Relaxed structures: P-4m2 AlInAs2(100) [zincblende (110)] on Immm K2PtS2(011)

5 cells of AlInAs2(100) on 6 of K2PtS2(011), with [001] along [11-1]; the film is strained by +3.8% and −0.1% in the plane and −1.4% along its normal. The learned potential PET-MAD placed the film on the substrate, for up to three pairs of terminations. DFT then relaxed up to 6 Å on each side of the interface, with the rest of the substrate held and the rest of the film rigid, and the same atoms of each slab alone.

The interface (30 Al, 60 As, 30 In, 48 K, 24 Pt and 48 S atoms), relaxed in r2SCAN+rVV10:
240
Lattice="1.8051 5.8401 0 -19.8557 5.8401 0 0 0 60.48" pbc="T T F"
K -3.611 1.288 7.666
K -0.001 1.288 7.666
K -16.247 7.128 7.666
K -12.636 7.128 7.666
K -9.026 7.128 7.666
K -5.416 7.128 7.666
S -12.639 3.858 8.032
S -9.029 3.858 8.032
S -5.419 3.858 8.032
S -1.809 3.858 8.032
S -18.054 9.698 8.032
S -14.444 9.698 8.032
Pt -14.446 4.74 9.277
Pt -10.836 4.74 9.277
Pt -7.226 4.74 9.277
Pt -3.615 4.74 9.277
Pt -0.005 4.74 9.277
Pt -16.251 10.58 9.277
S -16.25 5.673 10.502
S -12.639 5.673 10.502
S -9.029 5.673 10.502
S -5.419 5.673 10.502
S -1.809 5.673 10.502
S -18.055 11.513 10.502
K -5.416 2.476 11.034
K -1.806 2.476 11.034
K -18.052 8.316 11.034
K -14.442 8.316 11.034
K -10.831 8.316 11.034
K -7.221 8.316 11.034
K -18.051 5.433 13.154
K -14.441 5.433 13.154
K -10.83 5.433 13.154
K -7.22 5.433 13.154
K -3.61 5.433 13.154
K 0 5.433 13.154
S -7.22 2.225 13.66
S -3.61 2.225 13.66
S 0 2.225 13.66
S -16.246 8.065 13.66
S -12.636 8.065 13.66
S -9.025 8.065 13.66
Pt -9.025 3.152 14.884
Pt -5.415 3.152 14.884
Pt -1.805 3.152 14.884
Pt -18.051 8.993 14.884
Pt -14.44 8.993 14.884
Pt -10.83 8.993 14.884
S -10.83 4.08 16.107
S -7.22 4.08 16.107
S -3.61 4.08 16.107
S 0 4.08 16.107
S -16.246 9.92 16.107
S -12.636 9.92 16.107
K 0 0.871 16.613
K -16.246 6.712 16.613
K -12.636 6.712 16.613
K -9.025 6.712 16.613
K -5.415 6.712 16.613
K -1.805 6.712 16.613
K -12.636 3.857 18.778
K -9.025 3.857 18.778
K -5.415 3.857 18.778
K -1.805 3.857 18.778
K -18.051 9.697 18.778
K -14.44 9.697 18.778
S -1.805 0.648 19.284
S -18.051 6.489 19.284
S -14.441 6.489 19.284
S -10.83 6.489 19.284
S -7.22 6.489 19.284
S -3.61 6.489 19.284
Pt -3.61 1.576 20.507
Pt 0 1.576 20.507
Pt -16.246 7.416 20.507
Pt -12.636 7.416 20.507
Pt -9.025 7.416 20.507
Pt -5.415 7.416 20.507
S -5.415 2.504 21.731
S -1.805 2.504 21.731
S -18.051 8.344 21.731
S -14.44 8.344 21.731
S -10.83 8.344 21.731
S -7.22 8.344 21.731
K -14.44 5.135 22.237
K -10.83 5.135 22.237
K -7.22 5.135 22.237
K -3.61 5.135 22.237
K 0 5.135 22.237
K -16.246 10.976 22.237
K -3.605 2.206 24.263
K 0.061 2.321 24.29
K -5.458 7.971 24.375
K -9.061 7.927 24.477
K -12.646 8.142 24.533
K -16.211 8.163 24.5
S -1.779 4.775 24.642
S -5.57 4.798 24.728
S -17.86 10.787 24.828
S -9.199 4.762 25.12
S -16.096 5.06 25.132
S -12.64 5.061 25.25
Pt 0.01 5.797 25.837
Pt -3.627 5.636 25.855
Pt -18.051 5.966 26.192
Pt -7.223 5.515 26.253
Pt -14.419 5.943 26.54
Pt -10.8 5.65 26.606
S -1.829 6.554 27.04
S -0.131 1.091 27.072
S -5.32 6.326 27.324
K -5.388 3.103 27.419
K -1.944 3.492 27.589
S -16.347 6.943 27.622
K -9.013 2.848 27.741
S -8.831 6.091 27.946
S -12.566 6.62 27.923
K -10.918 9.094 27.921
K -14.594 9.406 27.935
K -18.263 9.66 27.999
As -6.864 3.159 30.146
As -18.922 6.235 30.1
As -2.958 1.79 30.191
As -10.809 4.107 30.151
As -14.773 4.991 30.161
Al -8.558 5.029 30.246
Al -16.492 6.707 30.165
Al -12.5 5.876 30.26
Al -0.633 2.066 30.924
Al -4.593 3.486 30.924
As -15.961 8.412 32.085
As -8.056 6.373 32.247
As -11.985 7.373 32.209
In -5.653 7.415 32.174
In -9.578 8.51 32.237
As -0.004 3.929 32.345
In -1.579 6.048 32.29
In -13.522 9.485 32.293
In -17.335 10.645 32.291
As -4.075 5.277 32.419
As -2.888 1.826 34.322
As -6.874 3.014 34.313
As -10.827 4.168 34.33
Al -8.446 4.947 34.285
As -14.807 5.29 34.305
Al -12.412 6.068 34.291
As -18.756 6.461 34.319
Al -16.367 7.219 34.274
Al -0.494 2.54 34.363
Al -4.493 3.752 34.358
As -0.077 3.919 36.358
As -4.048 5.087 36.358
In -1.59 6.075 36.359
As -8.019 6.255 36.358
In -5.561 7.243 36.359
As -11.991 7.423 36.358
In -9.532 8.411 36.359
As -15.962 8.591 36.358
In -13.503 9.579 36.359
In -17.474 10.747 36.359
As -2.885 1.824 38.4
Al -0.499 2.571 38.399
As -6.856 2.992 38.4
Al -4.47 3.739 38.399
As -10.828 4.16 38.4
Al -8.441 4.907 38.399
As -14.799 5.328 38.4
Al -12.413 6.075 38.399
As -18.77 6.496 38.4
Al -16.384 7.243 38.399
As -0.077 3.919 40.44
As -4.048 5.087 40.44
In -1.59 6.075 40.441
As -8.019 6.255 40.44
In -5.561 7.243 40.441
As -11.991 7.423 40.44
In -9.532 8.411 40.441
As -15.962 8.591 40.44
In -13.503 9.579 40.441
In -17.474 10.747 40.441
As -2.885 1.824 42.481
Al -0.499 2.571 42.481
As -6.856 2.992 42.481
Al -4.47 3.739 42.481
As -10.828 4.16 42.481
Al -8.441 4.907 42.481
As -14.799 5.328 42.481
Al -12.413 6.075 42.481
As -18.77 6.496 42.481
Al -16.384 7.243 42.481
As -0.077 3.919 44.522
As -4.048 5.087 44.522
In -1.59 6.075 44.522
As -8.019 6.255 44.522
In -5.561 7.243 44.522
As -11.991 7.423 44.522
In -9.532 8.411 44.522
As -15.962 8.591 44.522
In -13.503 9.579 44.522
In -17.474 10.747 44.522
As -2.885 1.824 46.563
Al -0.499 2.571 46.563
As -6.856 2.992 46.563
Al -4.47 3.739 46.563
As -10.828 4.16 46.563
Al -8.441 4.907 46.563
As -14.799 5.328 46.563
Al -12.413 6.075 46.563
As -18.77 6.496 46.563
Al -16.384 7.243 46.563
As -0.081 3.888 48.615
As -4.052 5.056 48.615
In -1.589 6.061 48.579
As -8.023 6.224 48.615
In -5.56 7.229 48.579
As -11.994 7.392 48.615
In -9.531 8.398 48.579
As -15.965 8.56 48.615
In -13.502 9.566 48.579
In -17.473 10.734 48.579
As -2.876 1.821 50.656
Al -0.489 2.563 50.706
As -6.847 2.989 50.656
Al -4.46 3.731 50.706
As -10.818 4.157 50.656
Al -8.432 4.899 50.706
As -14.789 5.326 50.656
Al -12.403 6.067 50.706
As -18.761 6.494 50.656
Al -16.374 7.236 50.706
In -1.717 5.652 52.179
In -5.688 6.82 52.179
In -9.659 7.988 52.179
In -13.63 9.156 52.179
In -17.601 10.324 52.179
As -0.125 3.733 52.838
As -4.096 4.901 52.838
As -8.068 6.069 52.838
As -12.039 7.237 52.838
As -16.01 8.405 52.838

The strained slab of P-4m2 AlInAs2(100) [zincblende (110)] alone (30 Al, 60 As and 30 In atoms), relaxed in r2SCAN+rVV10:
120
Lattice="1.8051 5.8401 0 -19.8557 5.8401 0 0 0 36" pbc="T T F"
As -2.914 1.697 6.559
As -6.887 2.865 6.558
As -10.858 4.032 6.557
As -14.827 5.199 6.557
As -18.798 6.368 6.558
Al -0.615 2.161 7.31
Al -4.588 3.329 7.31
Al -8.56 4.498 7.31
Al -12.529 5.665 7.309
Al -16.499 6.833 7.31
In -1.58 6.086 8.738
In -5.551 7.254 8.738
In -9.522 8.422 8.738
In -13.493 9.589 8.738
In -17.464 10.757 8.738
As -0.065 3.931 8.898
As -4.037 5.1 8.899
As -8.008 6.267 8.898
As -11.979 7.435 8.898
As -15.95 8.603 8.898
As -2.896 1.784 10.87
Al -0.504 2.547 10.926
As -6.867 2.951 10.87
Al -4.475 3.715 10.926
As -10.838 4.119 10.869
Al -8.447 4.883 10.926
As -14.809 5.287 10.869
Al -12.418 6.051 10.926
As -18.78 6.455 10.87
Al -16.389 7.219 10.926
As -0.079 3.906 12.942
As -4.05 5.074 12.942
In -1.592 6.062 12.943
As -8.022 6.242 12.942
In -5.563 7.23 12.943
As -11.993 7.41 12.942
In -9.534 8.398 12.943
As -15.964 8.578 12.942
In -13.506 9.566 12.943
In -17.477 10.734 12.943
As -2.887 1.811 14.983
Al -0.501 2.558 14.983
As -6.859 2.979 14.983
Al -4.473 3.726 14.983
As -10.83 4.147 14.983
Al -8.444 4.894 14.983
As -14.801 5.315 14.983
Al -12.415 6.062 14.983
As -18.772 6.483 14.983
Al -16.386 7.23 14.983
As -0.079 3.906 17.024
As -4.05 5.074 17.024
In -1.592 6.062 17.024
As -8.022 6.242 17.024
In -5.563 7.23 17.024
As -11.993 7.41 17.024
In -9.534 8.398 17.024
As -15.964 8.578 17.024
In -13.506 9.566 17.024
In -17.477 10.734 17.024
As -2.887 1.811 19.065
Al -0.501 2.558 19.065
As -6.859 2.979 19.065
Al -4.473 3.726 19.065
As -10.83 4.147 19.065
Al -8.444 4.894 19.065
As -14.801 5.315 19.065
Al -12.415 6.062 19.065
As -18.772 6.483 19.065
Al -16.386 7.23 19.065
As -0.079 3.906 21.105
As -4.05 5.074 21.105
In -1.592 6.062 21.106
As -8.022 6.242 21.105
In -5.563 7.23 21.106
As -11.993 7.41 21.105
In -9.534 8.398 21.106
As -15.964 8.578 21.105
In -13.506 9.566 21.106
In -17.477 10.734 21.106
As -2.887 1.811 23.147
Al -0.501 2.558 23.146
As -6.859 2.979 23.147
Al -4.473 3.726 23.146
As -10.83 4.147 23.147
Al -8.444 4.894 23.146
As -14.801 5.315 23.147
Al -12.415 6.062 23.146
As -18.772 6.483 23.147
Al -16.386 7.23 23.146
As -0.083 3.875 25.198
As -4.054 5.043 25.198
In -1.591 6.048 25.163
As -8.025 6.211 25.198
In -5.562 7.216 25.163
As -11.996 7.379 25.198
In -9.533 8.384 25.163
As -15.967 8.547 25.198
In -13.504 9.552 25.163
In -17.476 10.72 25.163
As -2.878 1.808 27.24
As -6.849 2.976 27.24
As -10.82 4.144 27.24
As -14.792 5.312 27.24
As -18.763 6.48 27.24
Al -0.492 2.55 27.289
Al -4.463 3.718 27.289
Al -8.434 4.886 27.289
Al -12.405 6.054 27.289
Al -16.376 7.222 27.289
In -1.719 5.638 28.763
In -5.69 6.806 28.763
In -9.661 7.974 28.763
In -13.632 9.143 28.763
In -17.603 10.311 28.763
As -0.127 3.719 29.421
As -4.099 4.887 29.421
As -8.07 6.055 29.421
As -12.041 7.223 29.421
As -16.012 8.392 29.421

The interface (30 Al, 60 As, 30 In, 48 K, 24 Pt and 48 S atoms), relaxed in r2SCAN+rVV10:
240
Lattice="1.8051 5.8401 0 -19.8557 5.8401 0 0 0 60.48" pbc="T T F"
K -3.611 1.288 7.57
K -0.001 1.288 7.57
K -16.247 7.128 7.57
K -12.636 7.128 7.57
K -9.026 7.128 7.57
K -5.416 7.128 7.57
S -12.639 3.858 7.936
S -9.029 3.858 7.936
S -5.419 3.858 7.936
S -1.809 3.858 7.936
S -18.054 9.698 7.936
S -14.444 9.698 7.936
Pt -14.446 4.74 9.181
Pt -10.836 4.74 9.181
Pt -7.226 4.74 9.181
Pt -3.615 4.74 9.181
Pt -0.005 4.74 9.181
Pt -16.251 10.58 9.181
S -16.25 5.673 10.405
S -12.639 5.673 10.405
S -9.029 5.673 10.405
S -5.419 5.673 10.405
S -1.809 5.673 10.405
S -18.055 11.513 10.405
K -5.416 2.476 10.938
K -1.806 2.476 10.938
K -18.052 8.316 10.938
K -14.442 8.316 10.938
K -10.831 8.316 10.938
K -7.221 8.316 10.938
K -18.051 5.433 13.058
K -14.441 5.433 13.058
K -10.83 5.433 13.058
K -7.22 5.433 13.058
K -3.61 5.433 13.058
K 0 5.433 13.058
S -7.22 2.225 13.564
S -3.61 2.225 13.564
S 0 2.225 13.564
S -16.246 8.065 13.564
S -12.636 8.065 13.564
S -9.025 8.065 13.564
Pt -9.025 3.152 14.787
Pt -5.415 3.152 14.787
Pt -1.805 3.152 14.787
Pt -18.051 8.993 14.787
Pt -14.44 8.993 14.787
Pt -10.83 8.993 14.787
S -10.83 4.08 16.011
S -7.22 4.08 16.011
S -3.61 4.08 16.011
S 0 4.08 16.011
S -16.246 9.92 16.011
S -12.636 9.92 16.011
K 0 0.871 16.517
K -16.246 6.712 16.517
K -12.636 6.712 16.517
K -9.025 6.712 16.517
K -5.415 6.712 16.517
K -1.805 6.712 16.517
K -12.636 3.857 18.681
K -9.025 3.857 18.681
K -5.415 3.857 18.681
K -1.805 3.857 18.681
K -18.051 9.697 18.681
K -14.44 9.697 18.681
S -1.805 0.648 19.187
S -18.051 6.489 19.187
S -14.441 6.489 19.187
S -10.83 6.489 19.187
S -7.22 6.489 19.187
S -3.61 6.489 19.187
Pt -3.61 1.576 20.411
Pt 0 1.576 20.411
Pt -16.246 7.416 20.411
Pt -12.636 7.416 20.411
Pt -9.025 7.416 20.411
Pt -5.415 7.416 20.411
S -5.415 2.504 21.634
S -1.805 2.504 21.634
S -18.051 8.344 21.634
S -14.44 8.344 21.634
S -10.83 8.344 21.634
S -7.22 8.344 21.634
K -14.44 5.135 22.14
K -10.83 5.135 22.14
K -7.22 5.135 22.14
K -3.61 5.135 22.14
K 0 5.135 22.14
K -16.246 10.976 22.14
K -7.173 2.328 24.213
K -9.02 8.058 24.183
K -3.588 2.346 24.342
K -12.676 7.976 24.264
K -0.015 2.296 24.41
K -16.292 7.955 24.355
S -9.001 4.816 24.604
S -12.756 4.79 24.658
S -5.274 4.966 24.756
S -14.589 10.605 24.942
S -1.703 5.057 24.957
S -18.074 10.846 25.039
Pt -10.857 5.668 25.817
Pt -7.222 5.836 25.816
Pt -14.461 5.573 26.095
Pt -3.61 5.99 26.068
Pt 0.014 5.952 26.307
Pt -18.039 5.692 26.357
S -9.07 6.606 27.014
S -5.518 6.94 27.045
S -12.591 6.38 27.236
S -3.662 1.174 27.368
K -10.866 8.996 27.39
K -9.172 3.493 27.525
S 0.06 0.888 27.608
K -14.421 8.829 27.647
S -16.123 6.281 27.654
K -1.908 3.662 27.809
K -5.561 3.813 27.836
K -18.094 9.204 27.826
As -0.292 4.945 30.21
As -4.418 6.148 30.175
As -8.357 7.532 30.201
As -12.317 8.882 30.206
As -16.202 9.877 30.217
In -15.688 5.186 30.255
In -19.622 6.067 30.258
In -1.942 6.9 30.25
In -11.72 3.664 30.865
In -5.93 8.095 30.879
As -3.145 3.017 32.089
As -15.083 6.786 32.231
Al -12.737 7.59 32.24
As -19.021 7.805 32.181
Al -0.763 3.849 32.292
As -7.085 4.352 32.264
Al -4.644 4.997 32.299
As -11.103 5.674 32.319
Al -8.695 6.286 32.29
Al -16.663 8.693 32.271
In -3.637 1.564 34.263
In -7.617 2.723 34.337
In -11.62 3.942 34.324
In -15.59 5.132 34.258
As -0.349 5.227 34.322
In -19.552 6.255 34.268
As -4.293 6.395 34.329
As -8.284 7.614 34.343
As -12.275 8.809 34.343
As -16.232 9.953 34.35
As -3.156 3.161 36.352
Al -0.77 3.908 36.352
As -7.127 4.329 36.352
Al -4.741 5.076 36.352
As -11.098 5.497 36.352
Al -8.712 6.244 36.352
As -15.07 6.665 36.352
Al -12.684 7.412 36.352
As -19.041 7.833 36.352
Al -16.655 8.58 36.352
In -3.666 1.572 38.393
In -7.637 2.74 38.393
In -11.608 3.908 38.393
In -15.579 5.076 38.393
As -0.348 5.256 38.392
In -19.551 6.244 38.393
As -4.319 6.424 38.392
As -8.29 7.592 38.392
As -12.261 8.76 38.392
As -16.233 9.928 38.392
As -3.156 3.161 40.434
Al -0.77 3.908 40.433
As -7.127 4.329 40.434
Al -4.741 5.076 40.433
As -11.098 5.497 40.434
Al -8.712 6.244 40.433
As -15.07 6.665 40.434
Al -12.684 7.412 40.433
As -19.041 7.833 40.434
Al -16.655 8.58 40.433
In -3.666 1.572 42.475
In -7.637 2.74 42.475
In -11.608 3.908 42.475
In -15.579 5.076 42.475
As -0.348 5.256 42.474
In -19.551 6.244 42.475
As -4.319 6.424 42.474
As -8.29 7.592 42.474
As -12.261 8.76 42.474
As -16.233 9.928 42.474
As -3.156 3.161 44.515
Al -0.77 3.908 44.515
As -7.127 4.329 44.515
Al -4.741 5.076 44.515
As -11.098 5.497 44.515
Al -8.712 6.244 44.515
As -15.07 6.665 44.515
Al -12.684 7.412 44.515
As -19.041 7.833 44.515
Al -16.655 8.58 44.515
In -3.666 1.572 46.556
In -7.637 2.74 46.556
In -11.608 3.908 46.556
In -15.579 5.076 46.556
As -0.348 5.256 46.556
In -19.551 6.244 46.556
As -4.319 6.424 46.556
As -8.29 7.592 46.556
As -12.261 8.76 46.556
As -16.233 9.928 46.556
As -3.161 3.14 48.62
Al -0.772 3.894 48.573
As -7.132 4.308 48.62
Al -4.743 5.062 48.573
As -11.103 5.476 48.62
Al -8.714 6.23 48.573
As -15.075 6.644 48.62
Al -12.686 7.398 48.573
As -19.046 7.812 48.62
Al -16.657 8.566 48.573
As -0.332 5.278 50.592
As -4.304 6.446 50.592
As -8.275 7.614 50.592
As -12.246 8.782 50.592
As -16.217 9.95 50.592
In -3.649 1.595 50.749
In -7.62 2.764 50.749
In -11.591 3.932 50.749
In -15.562 5.099 50.749
In -19.534 6.268 50.749
Al -0.876 3.529 52.2
Al -4.847 4.697 52.2
Al -8.818 5.865 52.2
Al -12.789 7.033 52.2
Al -16.761 8.201 52.2
As -3.177 3.055 52.923
As -7.148 4.223 52.923
As -11.119 5.391 52.923
As -15.091 6.559 52.923
As -19.062 7.727 52.923

The strained slab of P-4m2 AlInAs2(100) [zincblende (110)] alone (30 Al, 60 As and 30 In atoms), relaxed in r2SCAN+rVV10:
120
Lattice="1.8051 5.8401 0 -19.8557 5.8401 0 0 0 36" pbc="T T F"
As -0.402 5.075 6.576
As -4.373 6.243 6.576
As -8.344 7.411 6.575
As -12.315 8.578 6.578
As -16.287 9.747 6.577
In -3.798 1.155 7.235
In -7.769 2.324 7.235
In -11.74 3.49 7.235
In -15.711 4.658 7.234
In -19.683 5.828 7.234
Al -0.765 3.905 8.71
Al -4.736 5.072 8.71
Al -8.709 6.243 8.709
Al -12.678 7.409 8.711
Al -16.651 8.577 8.711
As -3.152 3.16 8.759
As -7.125 4.331 8.759
As -11.096 5.498 8.758
As -15.067 6.665 8.759
As -19.038 7.832 8.759
In -3.67 1.565 10.838
In -7.641 2.734 10.837
In -11.613 3.901 10.837
In -15.583 5.069 10.838
As -0.357 5.23 10.803
In -19.555 6.237 10.838
As -4.328 6.399 10.802
As -8.299 7.567 10.803
As -12.27 8.735 10.805
As -16.241 9.902 10.803
As -3.162 3.165 12.854
Al -0.776 3.913 12.854
As -7.133 4.333 12.854
Al -4.747 5.081 12.854
As -11.104 5.502 12.854
Al -8.718 6.249 12.854
As -15.075 6.67 12.854
Al -12.689 7.417 12.854
As -19.047 7.838 12.854
Al -16.66 8.585 12.854
In -3.672 1.577 14.895
In -7.643 2.745 14.895
In -11.614 3.913 14.895
In -15.585 5.081 14.895
As -0.354 5.261 14.894
In -19.556 6.249 14.895
As -4.325 6.429 14.894
As -8.296 7.597 14.894
As -12.267 8.765 14.894
As -16.238 9.933 14.894
As -3.162 3.165 16.936
Al -0.776 3.913 16.935
As -7.133 4.333 16.936
Al -4.747 5.081 16.935
As -11.104 5.502 16.936
Al -8.718 6.249 16.935
As -15.075 6.67 16.936
Al -12.689 7.417 16.935
As -19.047 7.838 16.936
Al -16.66 8.585 16.935
In -3.672 1.577 18.977
In -7.643 2.745 18.977
In -11.614 3.913 18.977
In -15.585 5.081 18.977
As -0.354 5.261 18.976
In -19.556 6.249 18.977
As -4.325 6.429 18.976
As -8.296 7.597 18.976
As -12.267 8.765 18.976
As -16.238 9.933 18.976
As -3.162 3.165 21.017
Al -0.776 3.913 21.017
As -7.133 4.333 21.017
Al -4.747 5.081 21.017
As -11.104 5.502 21.017
Al -8.718 6.249 21.017
As -15.075 6.67 21.017
Al -12.689 7.417 21.017
As -19.047 7.838 21.017
Al -16.66 8.585 21.017
In -3.672 1.577 23.058
In -7.643 2.745 23.058
In -11.614 3.913 23.058
In -15.585 5.081 23.058
As -0.354 5.261 23.057
In -19.556 6.249 23.058
As -4.325 6.429 23.057
As -8.296 7.597 23.057
As -12.267 8.765 23.057
As -16.238 9.933 23.057
As -3.167 3.145 25.122
Al -0.778 3.899 25.075
As -7.138 4.313 25.122
Al -4.749 5.067 25.075
As -11.109 5.481 25.122
Al -8.72 6.235 25.075
As -15.08 6.649 25.122
Al -12.691 7.403 25.075
As -19.052 7.817 25.122
Al -16.663 8.571 25.075
As -0.338 5.283 27.094
As -4.309 6.451 27.094
As -8.28 7.619 27.094
As -12.252 8.787 27.094
As -16.223 9.955 27.094
In -3.655 1.6 27.251
In -7.626 2.768 27.251
In -11.597 3.936 27.251
In -15.568 5.104 27.251
In -19.539 6.272 27.251
Al -0.882 3.534 28.701
Al -4.853 4.702 28.701
Al -8.824 5.87 28.701
Al -12.795 7.038 28.701
Al -16.766 8.206 28.701
As -3.183 3.059 29.424
As -7.154 4.228 29.424
As -11.125 5.396 29.424
As -15.096 6.564 29.424
As -19.067 7.732 29.424
